Relaxed point defects in SO2F2 (P41212)

Each is one defect in a periodic cell, named by the atoms that it adds and removes. Nearby atoms may have rearranged, and its site needn't be the most stable one. Unless it was free, the lattice is the bulk crystal's, which may come from another functional.

Nb in place of one S atom (F32NbO32S15, charge +1), loosely relaxed in r2SCAN+rVV10:
80
Lattice="10.1104 0 0 0 10.1104 0 0 0 11.0776" pbc="T T T"
S 5.603 0.523 0.097
O 6.993 0.247 0.317
O 1.719 5.095 0.251
O 6.76 4.85 0.425
O 0.116 0.971 0.595
F 9.464 4.986 0.582
F 9.084 8.729 0.67
F 4.423 4.933 0.882
F 4.886 10.078 1.311
F 2.936 2.325 1.622
F 3.278 7.379 1.76
F 8.268 2.446 2.071
O 0.929 7.413 2.192
O 5.917 2.49 2.422
O 0.811 3.088 2.416
F 8.347 6.891 2.473
O 5.988 7.222 2.533
S 2.148 7.894 2.688
S 2.169 3.068 2.754
S 7.123 2.935 2.989
O 2.423 9.243 2.977
O 2.926 4.192 3.12
S 7.187 7.688 3.091
O 7.549 9.046 3.152
O 7.4 4.25 3.381
F 2.404 1.967 3.817
F 2.549 7.047 3.914
F 9.878 0.603 4.115
F 7.474 1.996 4.168
F 4.992 0.505 4.259
F 9.953 5.672 4.398
F 7.351 7.1 4.513
F 5.019 5.544 4.62
O 0.027 8.503 4.983
O 4.808 8.386 5.077
O 5.099 3.237 5.233
O 0.216 3.463 5.225
S 9.726 9.794 5.344
S 4.567 9.718 5.445
S 9.795 4.708 5.59
S 4.624 4.485 5.666
O 3.364 0.1 5.965
O 8.503 10.092 5.975
O 3.316 4.743 6.094
O 8.514 4.885 6.146
F 0.729 0.347 6.175
F 5.711 0.056 6.391
F 0.697 5.424 6.506
F 5.594 5.002 6.769
F 7.11 2.273 7.006
F 6.787 7.662 7.328
F 2.084 2.45 7.385
O 9.155 7.534 7.595
F 1.843 8.044 7.709
O 9.39 2.471 7.761
O 4.391 2.296 8.001
O 4.204 8.031 8.055
S 8.087 2.191 8.155
S 7.949 7.212 8.217
S 3.092 2.044 8.475
S 3.011 7.471 8.537
O 2.791 6.098 8.719
O 7.614 6.004 8.834
O 7.758 0.984 8.869
O 2.676 0.827 9.038
F 7.51 3.325 8.994
F 0.025 9.588 9.124
F 7.676 8.361 9.329
F 2.715 3.174 9.459
F 0.187 4.465 9.591
F 5.106 4.584 9.799
F 2.644 8.195 9.857
F 5.133 9.596 10.163
O 0.181 6.743 10.273
Nb 9.032 0.045 10.517
O 9.58 1.885 10.744
S 0.499 5.46 10.746
O 5.36 6.762 10.734
O 5.148 1.79 10.826
S 5.559 5.404 11.035

Nb in place of one S atom (F32NbO32S15, atomic moments summing to 0.8 μB), loosely relaxed in r2SCAN+rVV10:
80
Lattice="10.1104 0 0 0 10.1104 0 0 0 11.0776" pbc="T T T"
S 5.479 5.517 0.056
S 5.226 0.412 0.21
O 1.778 5.465 0.297
O 1.778 9.736 0.327
O 6.782 5.207 0.473
O 6.493 10.052 0.577
F 9.004 9.445 0.74
F 9.596 5.183 0.898
F 4.502 5.039 1.154
F 4.285 0.24 1.421
F 2.926 2.637 1.48
F 8.157 2.366 1.626
F 3.219 7.574 1.935
F 8.31 7.221 2.172
O 5.882 2.671 2.267
O 0.693 2.764 2.309
O 5.959 7.523 2.408
O 0.877 7.641 2.389
S 7.194 2.926 2.697
S 2.014 3.077 2.651
S 2.117 8.025 2.918
S 7.183 7.849 3.01
O 7.669 4.179 3.113
O 2.45 4.337 3.091
O 7.561 9.145 3.391
O 2.43 9.315 3.371
F 2.526 2.02 3.658
F 7.555 1.898 3.791
F 2.488 7.027 4.039
F 9.922 0.525 4.185
F 7.391 6.924 4.235
F 5.089 0.569 4.3
F 5.03 5.51 4.271
F 10.009 5.568 4.441
O 4.934 8.426 5.049
O 0.058 3.278 5.111
O 5.006 3.257 5.053
O 0.01 8.513 5.256
S 4.614 4.555 5.415
S 9.696 4.527 5.542
S 4.703 9.745 5.467
S 9.785 9.852 5.509
O 3.33 4.918 5.843
O 3.511 0.1 6.038
O 8.395 4.762 6.015
O 8.608 0.155 6.154
F 0.863 0.425 6.21
F 5.864 0.054 6.4
F 5.629 5.094 6.448
F 0.586 5.087 6.572
F 7.039 7.529 6.93
F 2.062 7.626 7.141
F 1.951 2.737 7.39
F 6.97 2.181 7.823
O 9.225 7.111 7.786
O 4.355 7.561 7.801
O 4.27 2.629 7.927
O 9.305 2.678 8.009
S 7.872 7.038 8.133
S 3.079 7.126 8.189
S 3.009 2.235 8.398
O 2.749 5.807 8.532
S 8.212 2.169 8.717
O 7.249 5.904 8.677
O 2.669 0.927 8.775
F 0.265 9.411 8.787
F 7.533 8.247 9.048
F 2.588 8.038 9.334
O 8.225 0.932 9.405
F 2.597 3.184 9.543
F 7.718 3.23 9.716
F 0.081 4.866 9.79
F 5.052 4.467 10.082
F 4.554 9.461 10.395
O 0.042 7.086 10.64
Nb 0.219 10.028 10.597
O 4.989 1.669 10.705
O 0.38 1.759 10.693
O 5.056 6.777 10.688
S 0.478 5.789 10.966

Nb in place of one S atom (F32NbO32S15, charge +2, atomic moments summing to 0.8 μB), loosely relaxed in r2SCAN+rVV10:
80
Lattice="10.1104 0 0 0 10.1104 0 0 0 11.0776" pbc="T T T"
S 5.579 0.238 0.142
O 0.983 0.947 0.145
Nb 9.024 0.682 0.211
O 1.696 5.114 0.238
O 6.686 4.894 0.333
O 6.977 10.086 0.433
F 9.49 5.028 0.797
F 4.413 4.725 1.025
F 4.829 9.802 1.334
F 8.204 2.408 1.353
F 3.112 2.342 1.835
F 3.136 7.262 1.847
F 9.282 0.033 1.908
F 8.192 7.327 1.947
O 0.803 7.564 2.25
O 0.806 2.512 2.396
O 5.977 2.5 2.364
O 5.86 7.144 2.416
S 7.265 2.889 2.732
S 2.067 7.929 2.741
S 2.077 2.934 2.834
S 7.045 7.698 2.921
O 7.762 4.151 3.042
O 2.462 9.262 2.962
O 2.423 4.263 3.103
O 7.203 9.052 3.264
F 7.897 1.83 3.625
F 2.503 2.055 4.021
F 2.371 7.108 4.005
F 7.541 6.835 4.092
F 4.924 0.504 4.23
F 10.021 5.671 4.406
F 0.226 0.689 4.604
F 5.104 5.478 4.583
O 4.795 8.335 4.955
O 10.04 8.473 5.018
O 5.595 3.229 5.198
O 0.171 3.421 5.157
S 4.542 9.647 5.381
S 4.859 4.357 5.614
S 9.84 4.686 5.575
S 9.759 9.735 5.562
O 3.5 4.348 5.945
O 3.332 10.089 5.936
O 8.485 0.056 5.973
O 8.579 4.91 6.162
F 5.691 10.079 6.321
F 0.799 5.307 6.489
F 7.073 7.444 6.67
F 0.628 10.017 6.721
F 5.639 5.022 6.773
F 2.088 2.249 7.143
F 2.042 7.755 7.248
F 7.098 1.949 7.568
O 9.193 7.71 7.75
O 9.422 2.497 7.946
O 4.325 7.758 7.948
O 4.34 2.201 7.969
S 7.83 7.509 8.008
S 3.007 1.96 8.338
S 3.057 7.266 8.303
F 7.223 8.886 8.442
S 8.149 2.485 8.506
O 2.77 5.925 8.595
F 7.58 3.868 8.7
O 7.317 6.533 8.873
O 2.568 0.78 8.968
F 2.518 3.15 9.201
F 2.516 8.135 9.466
F 10.095 4.67 9.697
O 7.915 1.803 9.767
F 4.927 4.385 9.892
F 9.273 9.475 10.054
F 5.172 9.308 10.205
O 0.115 6.896 10.561
O 0.359 2.023 10.79
O 5.003 6.614 10.758
O 5.146 1.509 10.858
S 0.443 5.576 10.889
S 5.387 5.3 11.053

As in place of one S atom (AsF32O32S15, charge -1), loosely relaxed in r2SCAN+rVV10:
80
Lattice="10.1104 0 0 0 10.1104 0 0 0 11.0776" pbc="T T T"
As 0.416 0.426 0.003
S 5.404 0.416 0.109
O 6.707 0.007 0.424
O 1.682 5.051 0.377
O 6.718 5.095 0.48
O 1.896 10.097 0.549
F 9.468 4.773 0.82
F 4.411 5.022 1.06
F 9.384 10.038 1.218
F 4.514 0.103 1.328
F 3.104 7.742 1.455
F 3.054 2.513 1.592
F 8.17 2.459 1.633
F 8.19 7.546 1.71
O 5.883 7.543 2.299
O 0.859 7.67 2.282
O 0.8 2.632 2.389
O 5.909 2.577 2.364
S 2.158 8.053 2.637
S 2.119 2.94 2.738
S 7.218 2.91 2.748
S 7.144 7.956 2.761
O 2.554 4.193 3.203
O 7.612 4.18 3.198
O 7.437 9.242 3.232
O 2.532 9.266 3.233
F 2.735 6.924 3.548
F 2.618 1.876 3.747
F 7.685 1.876 3.799
F 7.612 6.95 3.844
F 5.122 0.607 4.448
F 0.056 0.59 4.461
F 5.121 5.641 4.458
F 0.078 5.655 4.465
O 5.022 3.36 5.131
O 10.097 3.369 5.131
O 5.017 8.435 5.122
O 10.068 8.415 5.125
S 4.646 4.646 5.542
S 9.719 4.653 5.547
S 4.651 9.724 5.535
S 9.7 9.703 5.543
O 3.358 5.02 5.951
O 8.428 5.019 5.957
O 3.367 10.102 5.95
O 8.411 10.07 5.959
F 0.585 0.054 6.629
F 5.652 0.08 6.618
F 0.6 5.122 6.635
F 5.639 5.119 6.63
F 6.947 7.612 7.228
F 1.875 2.618 7.334
F 1.878 7.686 7.278
F 6.917 2.739 7.536
O 9.258 2.533 7.846
O 9.24 7.442 7.844
O 4.194 2.555 7.875
O 4.182 7.615 7.877
S 2.941 2.12 8.341
S 7.954 7.149 8.314
S 2.912 7.22 8.329
S 8.047 2.16 8.444
O 2.633 0.801 8.691
O 2.581 5.911 8.714
O 7.663 0.86 8.797
O 7.541 5.889 8.778
F 2.462 8.173 9.443
F 7.54 8.195 9.363
F 2.514 3.054 9.489
F 7.738 3.104 9.627
F 0.104 4.507 9.738
F 10.033 9.389 9.868
F 5.026 4.41 10.012
F 4.783 9.474 10.241
O 10.081 1.903 10.531
O 0.009 6.7 10.646
O 5.096 6.716 10.595
O 5.063 1.685 10.693
S 0.415 5.395 10.959
S 5.45 5.448 11.075

As in place of one S atom (AsF32O32S15, charge +1, atomic moments summing to 1.7 μB), loosely relaxed in r2SCAN+rVV10:
80
Lattice="10.1104 0 0 0 10.1104 0 0 0 11.0776" pbc="T T T"
As 0.483 0.485 0.001
S 5.433 5.435 0
S 5.569 0.374 0.129
O 1.636 5.136 0.3
O 2.092 0.062 0.407
O 6.897 0.051 0.442
O 6.722 5.06 0.407
F 9.44 5.031 0.874
F 4.439 4.961 1.089
F 4.683 10.042 1.32
F 9.686 10.041 1.298
F 3.234 2.531 1.521
F 8.185 2.479 1.687
F 3.13 7.362 1.689
F 8.212 7.457 1.783
O 0.902 2.382 1.939
O 0.818 7.399 2.289
O 5.907 2.585 2.39
O 5.91 7.535 2.39
S 2.111 2.867 2.512
S 2.067 7.916 2.65
S 7.201 2.942 2.797
S 7.182 7.921 2.838
O 2.313 9.305 2.806
O 2.275 4.168 2.992
O 7.588 4.223 3.214
O 7.522 9.221 3.245
F 2.526 1.876 3.607
F 7.673 1.929 3.862
F 7.632 6.946 3.947
F 2.572 7.211 3.915
F 5.102 0.623 4.412
F 5.11 5.618 4.449
F 0.059 0.645 4.464
F 0.073 5.637 4.492
O 5.005 3.338 5.15
O 4.98 8.446 5.066
O 10.089 8.458 5.071
O -0.001 3.349 5.166
S 4.636 4.635 5.542
S 4.634 9.735 5.495
S 9.73 9.731 5.538
S 9.735 4.639 5.58
O 3.346 0.002 5.91
O 3.338 5.001 5.931
O 8.447 4.989 6.009
O 8.457 10.091 6.004
F 0.645 0.058 6.612
F 5.635 0.071 6.582
F 5.617 5.106 6.637
F 0.624 5.105 6.662
F 6.949 7.632 7.132
F 7.222 2.574 7.158
F 1.924 7.673 7.213
F 1.877 2.525 7.472
O 9.223 7.53 7.837
O 4.218 7.587 7.863
O 4.169 2.276 8.086
S 7.923 7.187 8.242
O 9.307 2.307 8.282
S 2.936 7.201 8.28
S 7.916 2.068 8.429
S 2.868 2.111 8.567
O 2.579 5.907 8.687
O 7.541 5.914 8.691
O 7.388 0.823 8.788
O 2.385 0.901 9.14
F 7.455 8.217 9.295
F 7.358 3.136 9.382
F 2.474 8.185 9.388
F 2.532 3.235 9.557
F 10.042 4.693 9.757
F 10.038 9.696 9.78
F 4.963 4.443 9.984
F 5.025 9.444 10.203
O 0.052 6.904 10.64
O 0.072 2.097 10.675
O 5.06 6.724 10.673
O 5.131 1.638 10.781
S 0.373 5.575 10.951

As in place of one S atom (AsF32O32S15, atomic moments summing to 0.8 μB), loosely relaxed in r2SCAN+rVV10:
80
Lattice="10.1104 0 0 0 10.1104 0 0 0 11.0776" pbc="T T T"
S 5.476 0.41 0.051
O 6.792 0.064 0.394
O 1.676 5.061 0.369
O 6.726 5.077 0.422
O 1.94 0.131 0.453
F 9.484 4.957 0.971
F 4.438 4.982 1.08
F 9.434 9.981 1.238
F 4.558 10.064 1.207
F 3.132 2.512 1.709
F 8.189 2.484 1.678
F 3.16 7.482 1.753
F 8.198 7.5 1.754
O 0.84 2.553 2.359
O 5.906 2.57 2.355
O 0.862 7.561 2.369
O 5.895 7.562 2.359
S 2.116 2.948 2.787
S 7.194 2.935 2.773
S 2.134 7.956 2.808
S 7.165 7.956 2.808
O 2.454 4.241 3.215
O 7.566 4.217 3.205
O 2.479 9.259 3.198
O 7.498 9.25 3.231
F 7.663 1.922 3.841
F 2.593 1.948 3.865
F 2.592 6.99 3.921
F 7.622 6.969 3.906
F 5.117 0.607 4.45
F 0.057 0.613 4.463
F 0.052 5.65 4.471
F 5.108 5.648 4.46
O 5.016 3.361 5.116
O 10.087 3.362 5.134
O 5.007 8.428 5.101
O 10.077 8.432 5.108
S 4.647 4.645 5.542
S 4.648 9.715 5.528
S 9.713 9.715 5.542
S 9.712 4.646 5.556
O 3.362 5.013 5.967
O 8.425 5.006 5.983
O 3.364 10.09 5.952
O 8.43 10.082 5.977
F 0.611 0.059 6.621
F 5.654 0.054 6.611
F 0.604 5.115 6.634
F 5.648 5.106 6.625
F 1.953 2.592 7.213
F 6.991 2.594 7.155
F 6.963 7.623 7.169
F 1.923 7.665 7.232
O 9.244 7.505 7.848
O 4.246 2.451 7.861
O 9.256 2.47 7.893
O 4.217 7.568 7.872
S 2.953 2.115 8.291
S 7.949 2.131 8.273
S 2.935 7.197 8.303
S 7.949 7.169 8.269
O 2.557 0.84 8.721
O 7.545 0.86 8.708
O 2.569 5.909 8.721
O 7.556 5.899 8.719
F 7.471 3.156 9.329
F 7.489 8.202 9.321
F 2.521 3.134 9.368
F 2.483 8.192 9.396
F 9.97 9.44 9.835
F 10.059 4.557 9.866
F 4.981 4.442 9.993
F 4.956 9.49 10.102
O 0.152 1.942 10.621
O 5.064 1.682 10.704
O 5.071 6.729 10.651
O 0.061 6.792 10.677
S 0.405 5.476 11.021
As 0.361 0.359 11.076
S 5.441 5.445 11.075

V in place of one S atom (F32O32S15V, charge -1), loosely relaxed in r2SCAN+rVV10:
80
Lattice="10.1104 0 0 0 10.1104 0 0 0 11.0776" pbc="T T T"
S 5.441 0.408 0.135
O 1.895 0.093 0.444
O 1.666 5.109 0.374
O 6.705 5.085 0.482
O 6.739 10.102 0.464
F 9.448 4.817 0.785
F 4.395 5.012 1.056
F 4.54 0.112 1.352
F 3.105 7.74 1.447
F 9.404 10.06 1.413
F 2.995 2.519 1.545
F 8.163 2.493 1.563
F 8.182 7.545 1.725
O 5.88 7.482 2.323
O 0.863 7.609 2.27
O 5.921 2.577 2.357
O 0.772 2.753 2.409
S 2.148 8.038 2.624
S 7.239 2.901 2.717
S 2.115 2.988 2.718
S 7.133 7.919 2.787
O 2.628 4.214 3.175
O 7.643 4.157 3.198
O 2.477 9.282 3.18
O 7.394 9.204 3.277
F 2.757 6.958 3.566
F 7.737 1.834 3.716
F 2.586 1.895 3.711
F 7.629 6.91 3.855
F 5.117 0.606 4.414
F 0.06 0.599 4.463
F 0.091 5.618 4.49
F 5.126 5.629 4.455
O 5.021 3.351 5.145
O 4.976 8.441 5.107
O 10.074 8.422 5.12
O 0.022 3.338 5.184
S 4.642 4.641 5.542
S 4.621 9.738 5.503
S 9.708 9.709 5.543
S 9.735 4.622 5.579
O 3.337 0.025 5.899
O 3.351 5.021 5.938
O 8.437 4.977 5.974
O 8.42 10.075 5.964
F 0.596 0.058 6.626
F 5.619 0.092 6.591
F 5.627 5.123 6.633
F 0.603 5.118 6.668
F 6.909 7.631 7.221
F 1.895 2.587 7.369
F 1.837 7.738 7.358
F 6.957 2.757 7.51
O 9.203 7.397 7.803
O 9.281 2.475 7.898
O 4.214 2.624 7.903
O 4.158 7.646 7.881
S 7.917 7.136 8.29
S 2.987 2.114 8.361
S 2.901 7.243 8.361
S 8.036 2.148 8.452
O 2.749 0.771 8.671
O 2.579 5.924 8.722
O 7.603 0.863 8.806
O 7.479 5.885 8.756
F 7.541 8.187 9.35
F 2.52 2.995 9.535
F 2.492 8.169 9.513
F 7.736 3.104 9.63
F 0.11 4.541 9.719
F 10.053 9.408 9.662
F 5.015 4.399 10.012
F 4.819 9.453 10.284
O 0.089 1.898 10.632
O 5.085 6.706 10.593
O 10.098 6.74 10.609
O 5.109 1.671 10.7
S 0.403 5.442 10.937
V 0.334 0.337 11.076
S 5.437 5.438 11.075

V in place of one S atom (F32O32S15V, charge +1), loosely relaxed in r2SCAN+rVV10:
80
Lattice="10.1104 0 0 0 10.1104 0 0 0 11.0776" pbc="T T T"
S 0.225 5.592 0.058
O 1.723 0.937 0.341
O 6.739 5.1 0.436
O 6.596 9.621 0.51
O 1.528 5.667 0.574
F 4.32 0.187 0.8
O 1.119 8.658 0.965
F 9.453 4.895 1.113
F 4.431 5.042 1.051
F 9.194 0.073 1.329
F 3.238 7.803 1.544
F 8.171 2.565 1.688
F 3.17 2.732 1.948
S 2.001 8.498 2.086
F 8.343 7.381 2.179
O 5.871 2.495 2.286
O 0.825 2.8 2.361
O 5.959 7.319 2.406
S 7.116 2.918 2.773
S 2.055 3.17 2.929
F 1.459 7.335 2.893
O 2.355 9.564 2.913
S 7.112 7.814 3.027
O 7.413 4.196 3.269
O 2.365 4.456 3.395
O 7.315 9.148 3.412
F 7.612 1.883 3.808
F 2.409 2.144 4.025
F 7.447 6.911 4.233
F 4.955 0.58 4.306
F 10.043 0.64 4.5
F 9.926 5.595 4.622
F 4.949 5.66 4.61
O 4.672 8.383 4.853
O 9.993 8.42 4.95
O 4.939 3.31 5.008
O 10.107 3.277 5.164
S 4.499 9.674 5.375
S 9.672 9.658 5.528
S 4.594 4.533 5.603
S 9.655 4.501 5.679
O 3.304 0.031 5.944
O 8.437 9.986 6.106
O 8.376 4.709 6.218
O 3.342 4.824 6.167
F 5.646 9.962 6.369
F 5.674 4.888 6.647
F 0.657 10.022 6.554
F 0.586 5.007 6.7
F 6.918 7.467 6.91
F 2.125 2.396 7.063
F 1.916 7.6 7.248
O 9.177 7.339 7.668
O 4.416 2.31 7.768
O 4.226 7.379 7.789
O 9.545 2.315 8.135
S 7.855 7.128 8.088
F 7.292 1.464 8.171
S 3.108 2.034 8.192
S 2.945 7.117 8.295
O 7.38 5.969 8.715
O 2.696 0.818 8.762
O 2.503 5.893 8.816
S 8.476 1.98 8.966
F 7.442 8.351 8.959
F 2.667 3.169 9.149
F 2.616 8.206 9.353
F 7.816 3.23 9.522
F 0.134 9.229 9.706
F 4.988 9.523 9.825
F 5.016 4.472 9.985
O 8.625 1.078 10.073
F 0.181 4.431 10.11
O 5.708 1.574 10.516
O 9.617 6.672 10.606
O 5.114 6.77 10.63
O 0.849 1.788 10.773
S 5.579 0.254 10.975
V 0.159 0.171 11.067
S 5.466 5.484 11.066

V in place of one S atom (F32O32S15V, charge +3), loosely relaxed in r2SCAN+rVV10:
80
Lattice="10.1104 0 0 0 10.1104 0 0 0 11.0776" pbc="T T T"
S 0.39 5.851 0.014
S 5.605 0.428 0.065
O 6.937 0.081 0.35
O 6.78 5.072 0.333
O 1.711 5.549 0.327
V 0.279 9.169 0.354
O 1.928 9.985 0.518
F 9.542 5.252 1.021
F 4.504 4.941 1.058
F 4.731 10.024 1.241
F 8.186 2.586 1.488
F 9.391 9.8 1.553
F 3.229 2.449 1.769
F 3.433 7.537 1.871
O 1.124 8.007 1.89
O 0.872 2.551 2.052
F 8.406 7.311 2.235
O 5.968 2.677 2.368
O 6.02 7.267 2.405
S 2.079 2.96 2.661
S 7.303 2.991 2.687
S 2.32 8.144 2.704
O 2.345 4.287 3.038
S 7.156 7.802 3.03
O 7.719 4.257 3.143
O 2.686 9.38 3.227
O 7.346 9.166 3.308
F 7.84 1.923 3.655
F 2.224 7.066 3.749
F 2.376 2.033 3.847
F 7.467 6.987 4.292
F 4.95 5.603 4.445
F 0.076 0.71 4.488
F 5.222 0.633 4.56
F 0.009 5.739 4.614
O 0.032 8.49 4.939
O 4.826 3.297 5.051
O 0.025 3.408 5.129
O 4.839 8.449 5.086
S 4.508 4.589 5.516
S 9.74 9.726 5.48
S 9.703 4.652 5.625
S 4.661 9.754 5.59
O 8.435 10.012 5.917
O 3.418 0.121 6.049
O 3.225 4.949 5.975
O 8.387 4.91 6.047
F 0.601 0.006 6.609
F 5.535 5.004 6.58
F 0.547 5.095 6.747
F 5.714 10.021 6.674
F 6.962 7.459 6.819
F 7.164 2.48 6.919
F 1.926 2.465 7.181
F 1.927 7.753 7.23
O 9.132 7.493 7.826
O 4.217 7.613 7.899
O 4.19 2.416 7.959
O 9.286 2.555 8.031
S 7.779 7.194 8.088
S 7.942 2.168 8.205
S 2.868 2.123 8.336
S 2.922 7.252 8.293
O 7.567 0.892 8.667
O 2.517 5.979 8.721
O 7.366 5.977 8.663
O 2.501 0.87 8.882
F 7.171 8.339 8.911
F 7.248 3.222 9.08
F 2.358 3.213 9.295
F 2.458 8.259 9.413
F 4.976 4.49 9.941
F 10.004 5.105 9.873
F 9.557 9.371 9.952
F 5.042 9.55 10.104
O 5.102 6.752 10.692
O 5.164 1.716 10.793
O 10.057 7.22 10.879
O 1.106 0.706 10.979
S 5.473 5.44 11.043

V in place of one S atom (F32O32S15V, atomic moments summing to 0.8 μB), loosely relaxed in r2SCAN+rVV10:
80
Lattice="10.1104 0 0 0 10.1104 0 0 0 11.0776" pbc="T T T"
S 5.501 0.403 0.114
O 6.808 0.012 0.44
O 1.868 0.153 0.359
O 1.657 5.128 0.394
O 6.711 5.082 0.469
F 9.433 4.879 0.802
F 4.406 5.005 1.06
F 4.605 0.093 1.336
F 9.42 9.98 1.428
F 3.149 7.665 1.537
F 3.045 2.515 1.567
F 8.151 2.499 1.578
F 8.17 7.495 1.775
O 0.895 7.596 2.297
O 5.903 2.604 2.36
O 0.798 2.682 2.353
O 5.862 7.506 2.368
S 7.217 2.93 2.732
S 2.119 2.972 2.722
S 2.179 7.991 2.7
S 7.124 7.911 2.834
O 2.576 4.217 3.175
O 7.634 4.187 3.193
O 2.507 9.261 3.197
O 7.428 9.2 3.29
F 2.591 1.897 3.726
F 7.712 1.865 3.734
F 2.735 6.937 3.678
F 7.595 6.906 3.91
F 5.136 0.619 4.433
F 0.061 0.612 4.465
F 0.097 5.643 4.479
F 5.121 5.623 4.457
O 5.017 3.345 5.144
O 10.078 8.431 5.112
O 4.968 8.457 5.129
O 0.06 3.358 5.157
S 4.639 4.635 5.544
S 9.713 9.715 5.544
S 4.638 9.76 5.528
S 9.756 4.634 5.562
O 3.363 0.066 5.937
O 3.348 5.011 5.941
O 8.452 4.966 5.96
O 8.43 10.083 5.977
F 0.609 0.061 6.624
F 5.65 0.099 6.608
F 5.625 5.113 6.635
F 0.614 5.134 6.657
F 6.906 7.596 7.169
F 1.87 7.71 7.336
F 1.907 2.589 7.356
F 6.947 2.732 7.4
O 9.198 7.432 7.793
O 9.266 2.495 7.901
O 4.227 2.565 7.904
O 4.19 7.631 7.881
S 7.909 7.126 8.248
S 2.932 7.216 8.342
S 2.98 2.117 8.361
S 7.99 2.172 8.386
O 2.685 0.799 8.737
O 2.605 5.905 8.718
O 7.504 5.864 8.713
O 7.587 0.888 8.782
F 7.489 8.172 9.304
F 2.528 3.05 9.513
F 7.658 3.14 9.548
F 2.502 8.157 9.491
F 9.967 9.432 9.642
F 0.091 4.588 9.742
F 5.012 4.405 10.007
F 4.891 9.433 10.275
O 5.084 6.709 10.604
O 0.011 6.796 10.632
O 5.142 1.659 10.68
O 0.186 1.868 10.724
S 0.401 5.489 10.961
V 0.235 0.234 11.076
S 5.44 5.437 11.074

V in place of one S atom (F32O32S15V, charge +2, atomic moments summing to 0.8 μB), loosely relaxed in r2SCAN+rVV10:
80
Lattice="10.1104 0 0 0 10.1104 0 0 0 11.0776" pbc="T T T"
S 0.221 5.596 0.057
O 1.712 0.976 0.337
O 6.736 5.1 0.437
O 6.604 9.625 0.507
O 1.528 5.661 0.567
F 4.319 0.174 0.811
O 1.096 8.676 0.948
F 4.427 5.039 1.048
F 9.448 4.898 1.109
F 9.183 0.082 1.331
F 3.207 7.809 1.526
F 8.171 2.559 1.702
F 3.176 2.718 1.946
S 1.98 8.505 2.078
F 8.343 7.378 2.181
O 5.867 2.496 2.29
O 0.837 2.766 2.349
O 5.956 7.316 2.403
S 7.111 2.915 2.783
S 2.062 3.154 2.926
F 1.415 7.347 2.869
O 2.323 9.581 2.895
S 7.113 7.807 3.027
O 7.406 4.197 3.275
O 2.356 4.446 3.385
O 7.311 9.145 3.407
F 7.605 1.882 3.817
F 2.416 2.135 4.025
F 7.447 6.91 4.232
F 4.95 0.574 4.289
F 10.043 0.636 4.5
F 9.927 5.597 4.63
F 4.955 5.661 4.613
O 4.663 8.381 4.844
O 4.932 3.31 5.014
O 9.989 8.415 4.951
O 0 3.276 5.168
S 4.5 9.676 5.364
S 9.67 9.655 5.529
S 4.601 4.544 5.605
S 9.658 4.503 5.681
O 3.304 0.032 5.935
O 8.436 9.987 6.11
O 8.375 4.7 6.221
O 3.339 4.82 6.162
F 5.65 9.965 6.346
F 5.67 4.895 6.65
F 0.658 10.021 6.551
F 0.582 5.006 6.707
F 6.922 7.467 6.909
F 2.118 2.398 7.067
F 1.919 7.599 7.243
O 9.18 7.335 7.676
O 4.409 2.3 7.775
O 4.23 7.374 7.784
S 7.853 7.127 8.088
F 7.306 1.426 8.187
S 3.098 2.04 8.198
O 9.561 2.286 8.156
S 2.945 7.113 8.287
O 7.38 5.965 8.715
O 2.667 0.832 8.78
O 2.506 5.887 8.809
S 8.48 1.959 8.973
F 7.442 8.349 8.958
F 2.657 3.177 9.152
F 2.613 8.201 9.344
F 7.818 3.196 9.544
F 0.148 9.225 9.707
F 4.982 9.519 9.832
F 5.012 4.468 9.986
O 8.644 1.055 10.091
F 0.167 4.437 10.104
O 5.695 1.573 10.524
O 9.621 6.684 10.608
O 5.114 6.769 10.627
O 0.866 1.794 10.78
S 5.576 0.25 10.98
V 0.118 0.132 11.07
S 5.46 5.479 11.065
